Relaxed point defects in Sr2Ga2Se5 (Pbca)

Each is one defect in a periodic cell, named by the atoms that it adds and removes. Nearby atoms may have rearranged, and its site needn't be the most stable one. Unless it was free, the lattice is the bulk crystal's, which may come from another functional.

Sr in place of one Se atom (Ga16Se39Sr17, charge -3, atomic moments summing to 0.6 μB), loosely relaxed in r2SCAN+rVV10:
72
Lattice="-11.6229 0 0 0 0 -12.5294 0 -13.0296 0" pbc="T T T"
Se -8.534 -2.578 -12.499
Ga -8.42 -0.081 -12.451
Se -3.153 -10.336 -12.447
Sr -0.14 -10.191 -12.386
Se -2.765 -3.695 -12.403
Ga -2.666 -6.046 -12.193
Sr -5.796 -3.897 -12.231
Ga -2.947 -12.706 -12.137
Se -8.804 -10.061 -12.142
Se -0.946 -7.333 -11.182
Se -4.755 -0.945 -11.216
Se -4.753 -6.829 -11.066
Se -8.689 -6.041 -11.005
Se -0.946 -0.184 -10.857
Ga -6.61 -12.468 -10.594
Ga -10.907 -5.929 -10.123
Se -5.931 -10.219 -9.814
Se -11.605 -3.705 -9.797
Sr -9.672 -12.152 -9.665
Sr -8.633 -8.616 -9.455
Sr -2.954 -9.057 -9.442
Se -11.552 -9.728 -9.33
Sr -8.62 -3.085 -9.325
Sr -2.776 -2.322 -9.326
Se -5.613 -3.664 -9.009
Ga -5.007 -5.922 -8.827
Ga -0.829 -12.051 -8.095
Se -2.727 -6.058 -8.075
Se -3.442 -12.473 -8.014
Se -7.061 -0.5 -8.024
Se -10.469 -6.71 -7.756
Se -10.615 -1.251 -7.699
Se -6.507 -7.417 -7.62
Sr -5.855 -10.677 -6.771
Ga -8.933 -13.008 -6.573
Se -8.953 -10.566 -6.619
Ga -8.341 -6.212 -6.596
Sr -11.55 -3.924 -6.56
Se -8.445 -3.881 -6.22
Se -3.108 -9.253 -6.14
Sr -11.614 -9.087 -6.105
Se -2.728 -2.67 -6.097
Sr -5.781 -2.475 -5.952
Ga -3.202 -6.891 -5.868
Ga -2.781 -0.292 -5.865
Se -0.852 -12.123 -4.971
Se -4.965 -5.601 -4.882
Se -1.092 -6.184 -4.846
Se -4.839 -12.705 -4.684
Se -8.799 -7.147 -4.442
Se -8.576 -0.504 -4.297
Ga -6.454 -7.106 -3.678
Ga -10.968 -0.537 -3.677
Se -5.91 -9.397 -3.508
Se -11.526 -2.81 -3.534
Sr -2.971 -10.517 -3.14
Sr -2.816 -4.001 -3.08
Sr -8.783 -10.524 -2.987
Sr -8.702 -4.032 -2.979
Se -0.104 -9.278 -2.865
Se -5.708 -2.88 -2.75
Ga -0.773 -7.002 -2.571
Ga -5.083 -0.632 -2.406
Se -3.084 -7.004 -1.853
Se -2.707 -0.493 -1.886
Se -10.612 -12.647 -1.473
Se -6.797 -6.161 -1.509
Se -11.063 -5.426 -1.417
Se -6.58 -12.133 -1.332
Ga -9.232 -7.309 -0.898
Sr -5.958 -9.104 -0.304
Sr -11.597 -2.425 -0.313

Sr in place of one Ga atom (Ga15Se40Sr17, charge -1), loosely relaxed in r2SCAN+rVV10:
72
Lattice="-11.6229 0 0 0 0 -12.5294 0 -13.0296 0" pbc="T T T"
Se -3.058 -10.306 -12.399
Se -2.706 -3.849 -12.343
Ga -3.223 -12.662 -12.194
Sr -11.606 -10.493 -12.155
Sr -5.764 -3.937 -12.166
Ga -2.591 -6.209 -12.071
Se -0.79 -7.54 -11.137
Se -4.954 -0.903 -11.145
Se -1.142 -0.294 -11.136
Se -4.676 -6.859 -10.967
Se -8.504 -6.069 -10.766
Se -8.8 -12.483 -10.734
Ga -10.83 -6.019 -10.116
Ga -6.459 -12.434 -9.967
Se -11.501 -3.819 -9.923
Se -5.836 -10.155 -9.79
Sr -8.717 -2.494 -9.451
Sr -8.668 -8.994 -9.373
Sr -2.895 -9.027 -9.294
Sr -2.763 -2.461 -9.316
Se -5.684 -3.589 -9.026
Ga -0.974 -12.486 -8.869
Se 0.001 -10.327 -8.871
Ga -5.055 -5.832 -8.757
Se -3.207 -12.461 -8.017
Se -2.739 -5.987 -8.018
Se -11.486 -1.338 -7.975
Se -10.533 -6.875 -7.824
Se -6.903 -0.311 -7.815
Se -6.563 -7.349 -7.655
Sr -9.642 -12.442 -6.922
Ga -8.44 -6.138 -6.719
Sr -0.081 -4.073 -6.682
Sr -5.838 -10.474 -6.61
Se -8.62 -3.77 -6.521
Se -8.71 -9.822 -6.227
Se -3.038 -9.217 -6.08
Se -2.82 -2.72 -6.033
Sr -5.876 -2.474 -5.953
Sr -11.572 -8.966 -5.841
Ga -3.162 -6.864 -5.798
Ga -2.625 -0.366 -5.843
Se -0.714 -12.189 -4.924
Se -4.969 -5.603 -4.846
Se -4.722 -12.657 -4.75
Se -1.057 -6.19 -4.696
Se -8.808 -6.784 -4.426
Se -8.562 -0.636 -4.375
Ga -6.52 -7.103 -3.747
Ga -10.832 -0.697 -3.699
Se -5.86 -9.351 -3.48
Se -11.592 -2.909 -3.488
Sr -8.684 -10.601 -3.184
Sr -8.678 -3.868 -3.198
Sr -2.911 -10.538 -3.104
Sr -2.886 -4.017 -3.059
Se -5.725 -2.876 -2.754
Se -0.041 -9.41 -2.726
Ga -5.109 -0.621 -2.552
Ga -0.67 -7.158 -2.462
Se -2.792 -0.535 -1.851
Se -2.987 -7.043 -1.772
Se -10.562 -12.709 -1.484
Se -6.82 -6.169 -1.499
Se -6.595 -12.14 -1.378
Se -10.756 -5.643 -1.375
Ga -8.914 -6.898 -0.468
Ga -8.441 -0.342 -0.431
Sr -5.805 -9.052 -0.325
Sr -11.587 -2.594 -0.34
Se -8.855 -9.251 -0.167
Se -8.528 -2.699 -0.149

Ga in place of one Se atom (Ga17Se39Sr16, charge +1), relaxed in r2SCAN+rVV10:
72
Lattice="-11.6229 0 0 0 0 -12.5294 0 -13.0296 0" pbc="T T T"
Se -3.12 -10.328 -12.39
Se -2.676 -3.801 -12.357
Sr -0.105 -10.374 -12.283
Ga -3.162 -12.691 -12.176
Sr -5.717 -3.917 -12.231
Ga -2.644 -6.153 -12.1
Se -0.847 -7.406 -11.115
Se -4.882 -0.948 -11.147
Se -4.755 -6.843 -11.026
Se -1.047 -0.282 -11.043
Se -8.643 -5.942 -10.763
Ga -6.758 -12.508 -10.579
Ga -10.961 -5.899 -10.003
Se -6.098 -10.291 -9.949
Se -11.566 -3.649 -9.711
Ga -9.343 -12.01 -9.475
Sr -8.751 -8.786 -9.473
Sr -3.043 -8.992 -9.397
Sr -8.618 -2.878 -9.404
Sr -2.836 -2.503 -9.339
Se -0.16 -10.102 -9.05
Se -5.67 -3.658 -9.021
Ga -0.91 -12.322 -8.829
Ga -5.047 -5.906 -8.779
Se -7.11 -0.377 -8.088
Se -3.119 -12.524 -8
Se -2.76 -6.017 -8.028
Se -10.755 -0.764 -7.944
Se -10.558 -6.83 -7.757
Se -6.586 -7.425 -7.676
Sr -5.851 -10.544 -6.743
Ga -8.423 -6.206 -6.677
Ga -8.995 -12.718 -6.622
Se -8.909 -10.345 -6.501
Sr -11.596 -3.986 -6.544
Se -8.53 -3.843 -6.385
Se -3.112 -9.249 -6.141
Se -2.706 -2.723 -6.084
Sr -5.79 -2.527 -5.986
Sr -0.054 -9.086 -5.941
Ga -3.202 -6.893 -5.818
Ga -2.601 -0.376 -5.788
Se -0.728 -12.191 -4.857
Se -4.999 -5.621 -4.853
Se -4.756 -12.728 -4.816
Se -1.082 -6.206 -4.745
Se -8.834 -7.078 -4.477
Se -8.566 -0.529 -4.451
Ga -6.517 -7.155 -3.761
Se -5.893 -9.406 -3.568
Ga -10.844 -0.6 -3.571
Se -11.498 -2.854 -3.432
Sr -8.745 -10.522 -3.173
Sr -2.968 -10.558 -3.131
Sr -8.654 -4.052 -3.148
Sr -2.853 -4.024 -3.066
Se -0.099 -9.408 -2.791
Se -5.725 -2.88 -2.786
Ga -5.061 -0.639 -2.553
Ga -0.724 -7.153 -2.515
Se -2.74 -0.528 -1.858
Se -3.028 -7.041 -1.778
Se -6.543 -12.109 -1.482
Se -6.878 -6.188 -1.514
Se -10.804 -5.647 -1.403
Se -10.344 -12.67 -1.307
Ga -8.98 -6.878 -0.453
Sr -5.838 -9.075 -0.398
Sr -11.524 -2.565 -0.285
Se -8.904 -9.235 -0.141
Ga -8.168 -0.268 -0.089
Se -8.474 -2.64 -0.019

Ga in place of one Se atom (Ga17Se39Sr16, charge +3), relaxed in r2SCAN+rVV10:
72
Lattice="-11.6229 0 0 0 0 -12.5294 0 -13.0296 0" pbc="T T T"
Ga -7.556 -0.519 -12.502
Se -3.071 -10.314 -12.344
Se -2.744 -3.829 -12.346
Sr -0.002 -10.479 -12.16
Ga -3.216 -12.64 -12.062
Ga -2.64 -6.187 -12.053
Sr -5.798 -4.066 -12.147
Se -5.169 -0.814 -11.172
Se -0.792 -7.416 -11.12
Se -4.724 -6.858 -10.953
Se -1.079 -0.357 -11.038
Se -8.605 -5.973 -10.773
Se -8.823 -12.513 -10.746
Ga -10.898 -5.903 -10.011
Ga -6.567 -12.283 -9.858
Se -5.865 -10.079 -9.753
Se -11.523 -3.638 -9.706
Sr -8.725 -8.939 -9.484
Sr -8.637 -2.56 -9.371
Sr -2.896 -8.971 -9.312
Sr -2.869 -2.551 -9.337
Se -0.045 -10.2 -9.009
Se -5.724 -3.62 -9.006
Ga -0.781 -12.401 -8.782
Ga -5.079 -5.865 -8.739
Se -3.068 -12.531 -8.091
Se -2.77 -5.966 -7.996
Se -10.529 -6.877 -7.794
Se -6.632 -7.354 -7.658
Se -6.812 -0.348 -7.731
Se -10.778 -0.86 -7.511
Ga -8.804 -12.558 -6.685
Ga -8.454 -6.146 -6.675
Sr -0.059 -4.174 -6.651
Sr -5.825 -10.321 -6.599
Se -8.873 -10.231 -6.476
Se -8.619 -3.784 -6.377
Se -3.059 -9.224 -6.081
Se -2.712 -2.71 -6.077
Sr -0.034 -9.035 -5.92
Sr -5.777 -2.672 -5.919
Ga -2.774 -0.364 -5.86
Ga -3.178 -6.872 -5.789
Ga -10.953 -0.92 -4.981
Se -4.801 -12.633 -4.787
Se -0.944 -12.15 -4.799
Se -4.997 -5.623 -4.834
Se -1.078 -6.224 -4.673
Se -8.866 -7.037 -4.466
Se -8.711 -0.397 -4.414
Ga -6.555 -7.106 -3.75
Se -5.917 -9.353 -3.513
Se -11.586 -2.641 -3.463
Sr -8.777 -10.341 -3.26
Sr -8.711 -3.999 -3.163
Sr -3.08 -10.401 -3.049
Sr -2.892 -4.07 -3.049
Se -5.752 -2.863 -2.753
Se -0.127 -9.479 -2.729
Ga -5.181 -0.602 -2.637
Ga -0.763 -7.203 -2.454
Ga -0.369 -12.965 -2.29
Se -3.06 -7.083 -1.736
Se -2.881 -0.599 -1.728
Se -6.659 -12.058 -1.549
Se -6.908 -6.167 -1.527
Se -10.839 -5.632 -1.44
Ga -9.003 -6.86 -0.457
Sr -5.833 -9.018 -0.327
Se -8.9 -9.226 -0.202
Sr -11.545 -2.76 -0.154
Se -8.487 -2.663 -0.14

Ga in place of one Se atom (Ga17Se39Sr16, charge +5), relaxed in r2SCAN+rVV10:
72
Lattice="-11.6229 0 0 0 0 -12.5294 0 -13.0296 0" pbc="T T T"
Ga -7.513 -0.521 -12.466
Se -3.112 -10.298 -12.348
Se -2.71 -3.796 -12.29
Sr -0.056 -10.499 -12.203
Sr -5.764 -4.052 -12.172
Ga -3.225 -12.624 -12.056
Ga -2.629 -6.154 -12.059
Se -0.798 -7.41 -11.128
Se -5.18 -0.725 -11.111
Se -1.088 -0.34 -11.036
Se -4.736 -6.841 -10.946
Se -8.824 -12.465 -10.762
Se -8.54 -6.074 -10.753
Ga -10.854 -5.899 -10.066
Ga -6.588 -12.168 -9.845
Se -5.94 -9.922 -9.659
Se -11.467 -3.647 -9.706
Sr -8.893 -9.114 -9.582
Sr -8.614 -2.527 -9.378
Sr -2.913 -8.992 -9.331
Sr -2.815 -2.486 -9.329
Se -0.104 -10.197 -9.013
Se -5.673 -3.56 -9.002
Ga -0.802 -12.402 -8.78
Ga -4.879 -5.732 -8.829
Se -3.081 -12.535 -8.063
Se -2.637 -5.963 -8.006
Se -10.491 -6.928 -7.844
Se -6.83 -0.307 -7.764
Se -10.788 -0.855 -7.531
Se -6.294 -7.069 -7.182
Ga -8.825 -12.532 -6.722
Sr -0.056 -4.15 -6.668
Sr -5.815 -10.442 -6.568
Ga -8.594 -6.091 -6.64
Se -8.862 -10.203 -6.499
Se -8.612 -3.753 -6.364
Se -3.061 -9.256 -6.085
Se -2.713 -2.735 -6.041
Sr -0.023 -9.061 -5.907
Sr -5.784 -2.547 -5.94
Ga -3.046 -6.927 -5.834
Ga -2.747 -0.382 -5.846
Se -5.34 -5.911 -5.298
Ga -10.928 -0.906 -5.008
Se -4.772 -12.675 -4.755
Se -0.926 -12.154 -4.788
Se -1.124 -6.152 -4.629
Se -9.024 -7.047 -4.474
Se -8.673 -0.425 -4.473
Ga -6.781 -7.25 -3.676
Se -5.991 -9.422 -3.527
Se -11.529 -2.594 -3.436
Sr -8.849 -10.486 -3.252
Sr -8.704 -3.968 -3.137
Sr -3.106 -10.422 -3.033
Sr -2.733 -3.9 -2.962
Se -5.689 -3.009 -2.835
Se -0.179 -9.458 -2.736
Ga -5.155 -0.711 -2.642
Ga -0.79 -7.194 -2.408
Ga -0.358 -12.982 -2.289
Se -3.113 -7 -1.763
Se -2.877 -0.631 -1.705
Se -6.642 -12.15 -1.596
Se -6.907 -6.192 -1.543
Se -10.832 -5.627 -1.422
Ga -9.02 -6.902 -0.456
Se -8.933 -9.27 -0.264
Sr -5.876 -9.058 -0.314
Sr -11.492 -2.727 -0.114
Se -8.44 -2.67 -0.109

Ga in place of one Se atom (Ga17Se39Sr16, charge -1), relaxed in r2SCAN+rVV10:
72
Lattice="-11.6229 0 0 0 0 -12.5294 0 -13.0296 0" pbc="T T T"
Se -3.07 -10.345 -12.385
Se -2.685 -3.798 -12.382
Sr -0.028 -10.47 -12.194
Sr -5.741 -3.879 -12.225
Ga -3.18 -12.711 -12.106
Ga -2.619 -6.15 -12.105
Se -0.823 -7.401 -11.124
Se -4.945 -0.898 -11.082
Se -4.735 -6.811 -11.04
Se -1.049 -0.296 -11.027
Ga -9.07 -11.905 -10.751
Se -8.593 -6.034 -10.727
Ga -6.709 -12.37 -10.135
Ga -10.905 -5.91 -10.011
Se -11.522 -3.654 -9.769
Se -5.833 -10.123 -9.737
Sr -8.59 -2.654 -9.453
Sr -8.749 -8.987 -9.373
Sr -2.843 -2.446 -9.369
Sr -2.981 -8.971 -9.349
Se -0.169 -10.049 -8.96
Se -5.678 -3.654 -9.028
Ga -0.742 -12.316 -8.805
Ga -5.076 -5.908 -8.787
Se -3.04 -12.503 -8.07
Se -2.781 -6.01 -8.023
Se -10.683 -0.801 -7.931
Se -10.552 -6.819 -7.753
Se -6.87 -0.381 -7.814
Se -6.604 -7.4 -7.649
Ga -8.925 -12.691 -6.735
Sr -5.819 -10.526 -6.652
Ga -8.422 -6.158 -6.691
Sr -11.59 -3.931 -6.604
Se -8.867 -10.335 -6.389
Se -8.533 -3.803 -6.437
Se -3.088 -9.24 -6.066
Se -2.735 -2.714 -6.122
Sr -0.019 -9.088 -5.923
Sr -5.792 -2.549 -5.924
Ga -2.662 -0.355 -5.856
Ga -3.184 -6.888 -5.808
Se -0.801 -12.171 -4.968
Se -1.067 -6.192 -4.753
Se -4.993 -5.641 -4.829
Se -4.75 -12.717 -4.746
Se -8.823 -7.029 -4.482
Se -8.635 -0.587 -4.523
Ga -10.952 -0.643 -3.767
Ga -6.525 -7.174 -3.735
Se -5.898 -9.421 -3.487
Se -11.549 -2.919 -3.534
Sr -8.738 -10.669 -3.156
Sr -8.673 -4.019 -3.156
Sr -2.93 -10.593 -3.091
Sr -2.862 -4.029 -3.084
Se -0.067 -9.413 -2.771
Se -5.73 -2.888 -2.771
Ga -0.699 -7.161 -2.525
Ga -5.121 -0.625 -2.481
Se -3.002 -7.044 -1.785
Se -2.793 -0.553 -1.807
Se -10.624 -12.741 -1.586
Se -6.86 -6.199 -1.499
Se -6.655 -12.189 -1.366
Se -10.784 -5.659 -1.403
Ga -8.955 -6.892 -0.43
Sr -11.567 -2.531 -0.362
Sr -5.828 -9.148 -0.3
Ga -8.548 -0.313 -0.163
Se -8.878 -9.271 -0.147
Se -8.546 -2.744 -0.117

Ga in place of one Se atom (Ga17Se39Sr16, charge -3), loosely relaxed in r2SCAN+rVV10:
72
Lattice="-11.6229 0 0 0 0 -12.5294 0 -13.0296 0" pbc="T T T"
Se -3.115 -10.345 -12.367
Se -8.757 -9.981 -12.267
Se -2.747 -3.792 -12.347
Sr -0.062 -10.483 -12.178
Sr -5.821 -3.948 -12.217
Ga -3.197 -12.718 -12.085
Ga -2.629 -6.151 -12.12
Se -0.845 -7.409 -11.124
Se -4.947 -0.909 -11.062
Se -4.738 -6.824 -11.032
Se -8.613 -6.24 -10.977
Se -1.061 -0.308 -11.01
Ga -9.126 -12.083 -10.637
Ga -6.709 -12.3 -10.192
Ga -10.791 -5.923 -10.129
Se -11.481 -3.671 -9.809
Se -5.766 -10.106 -9.652
Sr -8.652 -2.419 -9.484
Sr -8.708 -9.011 -9.359
Sr -2.857 -2.474 -9.373
Sr -2.95 -8.96 -9.342
Se -0.143 -10.079 -8.953
Se -5.74 -3.632 -9.026
Ga -0.695 -12.359 -8.785
Ga -5.112 -5.883 -8.81
Se -3.014 -12.501 -8.075
Se -2.796 -5.967 -8.075
Se -10.538 -6.802 -7.797
Se -6.866 -0.349 -7.791
Se -10.796 -0.868 -7.686
Se -6.611 -7.37 -7.642
Ga -8.922 -12.684 -6.719
Ga -8.443 -6.131 -6.689
Sr -5.833 -10.501 -6.602
Sr -11.586 -3.928 -6.634
Se -8.88 -10.326 -6.355
Se -8.546 -3.774 -6.416
Se -3.078 -9.2 -6.08
Se -2.736 -2.685 -6.122
Sr -11.614 -9.038 -5.9
Ga -3.177 -6.841 -5.858
Sr -5.811 -2.522 -5.901
Ga -2.627 -0.321 -5.859
Se -0.825 -12.078 -4.911
Se -4.967 -5.6 -4.877
Se -1.077 -6.167 -4.8
Se -4.706 -12.692 -4.745
Se -8.795 -7.021 -4.477
Se -8.596 -0.493 -4.48
Ga -10.923 -0.568 -3.778
Ga -6.465 -7.108 -3.685
Se -11.542 -2.825 -3.612
Se -5.9 -9.394 -3.481
Sr -8.718 -4.09 -3.065
Sr -2.822 -4.04 -3.06
Sr -8.753 -10.575 -2.991
Sr -2.949 -10.54 -3.05
Se -5.708 -2.901 -2.774
Se -0.083 -9.323 -2.719
Ga -0.755 -7.049 -2.512
Ga -5.083 -0.644 -2.496
Se -3.068 -7.039 -1.801
Se -2.756 -0.543 -1.789
Se -10.624 -12.729 -1.565
Se -6.773 -6.182 -1.515
Se -6.575 -12.209 -1.389
Se -11.048 -5.442 -1.41
Ga -9.189 -7.335 -0.854
Sr -11.604 -2.513 -0.405
Sr -5.905 -9.114 -0.257
Se -8.566 -2.755 -0.142
Ga -8.505 -0.291 -0.133

Ga in place of one Se atom (Ga17Se39Sr16, charge +2, atomic moments summing to 0.6 μB), relaxed in r2SCAN+rVV10:
72
Lattice="-11.6229 0 0 0 0 -12.5294 0 -13.0296 0" pbc="T T T"
Ga -7.522 -0.509 -12.51
Se -3.079 -10.298 -12.371
Se -2.763 -3.8 -12.283
Sr -0.008 -10.523 -12.238
Ga -3.236 -12.63 -12.114
Sr -5.803 -4.072 -12.122
Ga -2.654 -6.162 -12.036
Se -5.177 -0.799 -11.176
Se -0.808 -7.398 -11.125
Se -1.116 -0.352 -11.093
Se -4.742 -6.855 -10.944
Se -8.81 -12.491 -10.785
Se -8.617 -5.988 -10.775
Ga -10.904 -5.923 -9.983
Ga -6.578 -12.275 -9.847
Se -5.868 -10.068 -9.759
Se -11.52 -3.662 -9.637
Sr -8.738 -8.941 -9.485
Sr -8.637 -2.517 -9.359
Sr -2.908 -8.966 -9.331
Sr -2.864 -2.518 -9.296
Se -0.059 -10.128 -9.089
Se -5.724 -3.607 -8.982
Ga -0.741 -12.35 -8.879
Ga -5.084 -5.857 -8.725
Se -3.021 -12.502 -8.109
Se -2.775 -5.959 -7.994
Se -10.54 -6.882 -7.767
Se -10.74 -0.764 -7.777
Se -6.641 -7.345 -7.65
Se -6.846 -0.312 -7.717
Ga -8.905 -12.563 -6.687
Ga -8.461 -6.129 -6.669
Sr -5.841 -10.333 -6.602
Sr -0.051 -4.132 -6.62
Se -8.879 -10.222 -6.477
Se -8.617 -3.77 -6.354
Se -3.075 -9.211 -6.095
Se -2.703 -2.692 -6.039
Sr -0.054 -9.076 -5.935
Sr -5.784 -2.629 -5.895
Ga -2.709 -0.33 -5.869
Ga -3.18 -6.857 -5.783
Ga -11.004 -1.261 -5.092
Se -4.793 -12.652 -4.825
Se -0.844 -12.24 -4.809
Se -4.987 -5.605 -4.815
Se -1.079 -6.207 -4.671
Se -8.854 -7.017 -4.459
Se -8.784 -0.446 -4.442
Ga -6.545 -7.102 -3.746
Se -5.91 -9.356 -3.521
Sr -8.793 -10.396 -3.286
Sr -3.039 -10.495 -3.094
Sr -8.743 -3.954 -3.121
Se -0.014 -2.602 -3.063
Sr -2.873 -4.026 -2.997
Se -0.133 -9.454 -2.757
Se -5.762 -2.858 -2.737
Ga -5.165 -0.597 -2.655
Ga -0.77 -7.191 -2.454
Ga -0.215 -0.039 -2.309
Se -2.89 -0.562 -1.768
Se -3.064 -7.044 -1.723
Se -6.662 -12.059 -1.586
Se -6.907 -6.165 -1.517
Se -10.822 -5.663 -1.421
Ga -9.001 -6.896 -0.457
Sr -5.827 -9.017 -0.355
Se -8.89 -9.258 -0.211
Se -8.466 -2.657 -0.1
Sr -11.521 -2.833 -0.025

Ga in place of one Se atom (Ga17Se39Sr16, charge -2, atomic moments summing to 0.4 μB), relaxed in r2SCAN+rVV10:
72
Lattice="-11.6229 0 0 0 0 -12.5294 0 -13.0296 0" pbc="T T T"
Se -3.048 -10.36 -12.365
Se -2.701 -3.805 -12.38
Sr -5.78 -3.883 -12.213
Ga -3.179 -12.73 -12.081
Sr -11.608 -10.529 -12.148
Ga -2.625 -6.157 -12.098
Se -0.816 -7.404 -11.12
Se -4.96 -0.9 -11.077
Se -4.745 -6.824 -11.047
Se -1.045 -0.326 -11.002
Se -8.594 -6.051 -10.76
Ga -9.144 -12.114 -10.652
Ga -6.76 -12.347 -10.164
Ga -10.882 -5.9 -10.021
Se -11.52 -3.646 -9.781
Se -5.809 -10.137 -9.715
Sr -8.661 -2.39 -9.511
Sr -8.744 -9.075 -9.425
Sr -2.869 -2.458 -9.371
Sr -2.967 -8.98 -9.341
Se -5.729 -3.64 -9.03
Se -0.15 -10.099 -8.939
Ga -0.717 -12.373 -8.774
Ga -5.105 -5.892 -8.8
Se -3.043 -12.513 -8.078
Se -2.805 -5.994 -8.031
Se -10.557 -6.843 -7.769
Se -6.865 -0.343 -7.769
Se -6.628 -7.398 -7.676
Se -10.805 -0.876 -7.683
Ga -8.936 -12.72 -6.702
Ga -8.44 -6.143 -6.716
Sr -5.83 -10.51 -6.631
Sr -11.591 -3.939 -6.625
Se -8.885 -10.357 -6.372
Se -8.544 -3.79 -6.446
Se -3.083 -9.231 -6.059
Se -2.741 -2.711 -6.121
Sr -0.01 -9.084 -5.901
Sr -5.803 -2.535 -5.927
Ga -2.654 -0.345 -5.865
Ga -3.183 -6.878 -5.813
Se -0.836 -12.138 -4.917
Se -4.724 -12.695 -4.751
Se -1.069 -6.184 -4.763
Se -4.995 -5.634 -4.844
Se -8.822 -7.024 -4.503
Se -8.637 -0.588 -4.475
Ga -6.525 -7.155 -3.728
Ga -10.963 -0.622 -3.75
Se -11.563 -2.898 -3.552
Se -5.902 -9.406 -3.481
Sr -8.679 -4.002 -3.167
Sr -8.736 -10.672 -3.124
Sr -2.931 -10.589 -3.053
Sr -2.861 -4.02 -3.082
Se -0.067 -9.391 -2.75
Se -5.714 -2.877 -2.786
Ga -0.709 -7.14 -2.521
Ga -5.091 -0.611 -2.499
Se -3.014 -7.043 -1.782
Se -2.767 -0.562 -1.788
Se -10.634 -12.732 -1.571
Se -6.851 -6.181 -1.509
Se -6.604 -12.186 -1.382
Se -10.814 -5.621 -1.417
Ga -8.98 -6.903 -0.468
Sr -11.566 -2.515 -0.367
Sr -5.835 -9.17 -0.283
Se -8.547 -2.735 -0.193
Se -8.884 -9.275 -0.144
Ga -8.525 -0.274 -0.131

Ga in place of one Sr atom (Ga17Se40Sr15, charge +1), relaxed in r2SCAN+rVV10:
72
Lattice="-11.6229 0 0 0 0 -12.5294 0 -13.0296 0" pbc="T T T"
Se -3.123 -10.319 -12.382
Se -2.835 -3.815 -12.338
Sr -0.054 -10.339 -12.213
Sr -5.882 -4.023 -12.193
Ga -3.109 -12.667 -12.101
Ga -2.729 -6.172 -12.062
Se -4.963 -0.874 -11.18
Se -0.882 -7.352 -11.093
Se -0.942 -0.259 -11.12
Se -4.82 -6.848 -10.981
Se -8.771 -12.495 -10.752
Se -8.675 -5.852 -10.762
Ga -6.455 -12.387 -10.016
Ga -10.976 -5.83 -9.994
Se -5.881 -10.125 -9.777
Se -11.602 -3.578 -9.709
Sr -8.699 -2.481 -9.456
Sr -8.77 -8.905 -9.442
Sr -2.945 -8.977 -9.299
Sr -2.894 -2.477 -9.347
Se -0.089 -10.1 -9.027
Se -5.755 -3.604 -9.041
Ga -0.657 -12.361 -8.835
Ga -5.152 -5.863 -8.763
Se -2.961 -12.535 -8.081
Se -2.873 -5.99 -7.983
Se -10.628 -6.78 -7.779
Se -6.817 -0.34 -7.812
Se -6.688 -7.353 -7.663
Se -10.76 -0.834 -7.677
Ga -8.931 -12.532 -6.895
Sr -5.823 -10.496 -6.669
Ga -8.508 -6.087 -6.737
Se -8.837 -10.239 -6.556
Sr -11.608 -3.944 -6.552
Se -8.566 -3.722 -6.426
Se -2.715 -2.721 -6.06
Se -3.096 -9.26 -6.008
Sr -5.765 -2.63 -5.95
Ga -2.56 -0.364 -5.855
Sr -11.557 -9.058 -5.805
Ga -3.264 -6.907 -5.784
Se -0.783 -12.085 -4.878
Se -4.683 -12.735 -4.76
Se -1.175 -6.156 -4.707
Se -5.139 -5.812 -4.741
Se -9.056 -6.982 -4.57
Se -8.462 -0.401 -4.6
Ga -6.845 -7.274 -3.771
Ga -10.823 -0.469 -3.76
Se -6.318 -9.643 -3.539
Se -11.449 -2.701 -3.419
Sr -8.72 -4.091 -3.177
Ga -7.927 -11.519 -3.099
Sr -2.937 -10.569 -3.055
Sr -2.886 -4.085 -3.05
Se -5.726 -2.941 -2.768
Se -0.137 -9.362 -2.701
Ga -4.892 -0.77 -2.586
Ga -0.855 -7.171 -2.484
Se -10.027 -12.135 -1.819
Se -2.649 -0.57 -1.771
Se -3.166 -7.044 -1.743
Se -7 -6.27 -1.546
Se -10.91 -5.629 -1.424
Se -6.423 -12.299 -1.339
Ga -9.101 -6.867 -0.398
Ga -8.417 -0.359 -0.392
Sr -5.902 -9.066 -0.307
Se -8.621 -2.683 -0.222
Sr -0.053 -2.74 -0.247
Se -8.923 -9.18 -0.02
